Relaxed point defects in Cd3Se2S (Cc)

Each is one defect in a periodic cell, named by the atoms that it adds and removes. Nearby atoms may have rearranged, and its site needn't be the most stable one. Unless it was free, the lattice is the bulk crystal's, which may come from another functional.

Cl in place of one Se atom (Cd24ClS8Se15, charge -1), relaxed in r2SCAN+rVV10:
48
Lattice="-6.1317 6.3831 6.943 -6.1317 -6.3831 6.943 8.6005 6.3831 6.9444" pbc="T T T"
Cd -1.276 -0.985 3.447
Cl 2.007 3.218 3.517
Cd -0.818 3.127 4.248
S -2.446 1.067 4.332
Cd 0.703 3.259 6.542
Cd -2.376 1.033 6.856
Cd -2.271 5.274 6.877
Cd -2.554 -3.113 7.013
Cd -6.107 3.292 7.016
Cd -6.132 -1.139 7.11
Cd 4.9 5.224 7.124
S -3.666 -0.951 7.746
Se 3.364 3.175 7.702
S 7.347 5.332 7.848
Se -3.601 3.182 7.873
Se 0.017 1.058 7.983
S 0.027 5.372 7.95
Se -7.26 -3.216 8.239
Cd -3.444 -0.694 10.245
Cd 3.619 3.125 10.329
Cd -3.366 7.155 10.283
Cd -7.3 1.091 10.468
Cd -3.662 3.153 10.527
Cd 0.064 5.358 10.47
Cd 3.75 7.452 10.524
Cd -0.042 9.51 10.454
Cd 0.11 1.125 10.6
Se -8.579 -1.075 11.205
S -4.886 1.054 11.338
Se -8.618 3.227 11.283
Se 2.47 9.625 11.317
Se -1.137 -1.043 11.41
S 2.495 1.106 11.413
Se -4.91 5.343 11.351
Se 2.514 5.283 11.404
S -1.132 7.409 11.388
Se -1.187 3.251 11.477
Cd -4.897 0.98 13.914
Cd -1.306 7.485 13.948
Cd 2.374 1.09 13.97
Cd -4.822 5.347 14.018
Cd -1.072 3.29 14.154
Se -9.789 0.968 14.637
Se -2.414 1.089 14.82
Se -6.152 3.17 14.753
S -2.418 5.358 14.826
Se 1.228 7.494 14.766
Cd -2.483 5.446 17.378

Cl in place of one Se atom (Cd48ClS16Se31, charge +1), relaxed in r2SCAN+rVV10:
96
Lattice="4.8973 0 -13.8867 -14.7323 0 -0.0013 -7.3661 12.7662 -0.0007" pbc="T T T"
Cd -6.125 3.279 -13.832
Cd 1.211 3.27 -13.808
Cd -9.765 5.349 -13.814
Cd -2.364 5.316 -13.808
Cd -2.48 9.641 -13.805
Cd -9.847 9.668 -13.804
Cd -13.433 11.707 -13.802
Cd -6.078 11.688 -13.8
Se -7.373 1.107 -12.972
Se 0.02 1.076 -12.962
Se -11 3.163 -12.967
Se -3.647 3.162 -12.984
S -7.367 5.32 -12.961
S 0.028 5.344 -12.955
Se -3.677 7.443 -12.969
Se -11.05 7.473 -12.968
Se -7.353 9.532 -12.966
Se -14.717 9.56 -12.967
S -11.039 11.744 -12.962
S -3.679 11.712 -12.964
Cd -7.295 5.504 -10.462
Cd -7.234 0.952 -10.381
Cd -11.227 3.115 -10.382
Cd -3.661 3.106 -10.364
Cd 0.002 5.397 -10.417
Cd -3.712 11.737 -10.437
Cd -11.053 11.782 -10.424
Cd 0.075 1.056 -10.33
Cd -3.601 7.443 -10.337
Cd -10.985 7.488 -10.348
Cd -14.755 9.5 -10.339
Cd -7.393 9.494 -10.337
S 2.489 1.021 -9.472
S -4.898 1.065 -9.481
Cl -8.565 3.222 -9.497
Se -1.183 3.223 -9.491
Se -12.234 5.327 -9.469
Se -4.894 5.277 -9.479
S -8.594 7.402 -9.476
S -1.209 7.425 -9.485
Se -12.262 9.624 -9.488
Se -4.896 9.584 -9.488
Se -15.974 11.707 -9.473
Se -8.585 11.688 -9.486
Cd -12.317 0.99 -6.922
Cd -4.901 0.968 -6.934
Cd -1.246 3.271 -6.856
Cd -15.966 7.378 -6.942
Cd -8.584 7.406 -6.925
Cd -12.289 9.654 -6.852
Cd -4.925 9.654 -6.852
Cd -12.229 5.319 -6.819
Cd -4.819 5.342 -6.835
Cd -15.867 11.668 -6.826
Cd -8.521 11.698 -6.847
Cd -8.611 3.268 -6.707
Se -6.099 3.161 -6.054
Se -9.815 1.064 -6.048
Se -2.44 1.079 -6.02
Se -13.485 3.16 -6.016
S -2.432 5.342 -6.011
S -9.808 5.355 -6.042
Se -13.495 7.468 -6.013
Se -6.121 7.462 -6.011
Se -17.166 9.539 -6.014
Se -9.799 9.547 -6.013
S -13.48 11.723 -6.005
S -6.127 11.717 -6.007
Cd -9.817 5.397 -3.476
Cd -2.461 5.394 -3.468
Cd -13.502 11.769 -3.462
Cd -6.146 11.763 -3.464
Cd -9.738 1.063 -3.384
Cd -2.381 1.063 -3.382
Cd -13.522 3.112 -3.381
Cd -6.141 3.115 -3.393
Cd -13.429 7.46 -3.373
Cd -6.056 7.453 -3.372
Cd -17.2 9.498 -3.376
Cd -9.834 9.495 -3.376
S -7.34 1.046 -2.561
Se -11.018 3.224 -2.572
Se -3.648 3.222 -2.554
Se -14.716 5.308 -2.55
Se -7.345 5.304 -2.56
S 0.017 1.038 -2.549
S -11.031 7.417 -2.546
S -3.661 7.426 -2.541
Se -14.706 9.61 -2.546
Se -7.339 9.6 -2.547
Se -18.401 11.7 -2.55
Se -11.03 11.689 -2.545
Cd -14.749 0.963 -0.022
Cd -7.349 0.995 -0.018
Cd -18.422 7.389 -0.005
Cd -11.048 7.372 -0.007
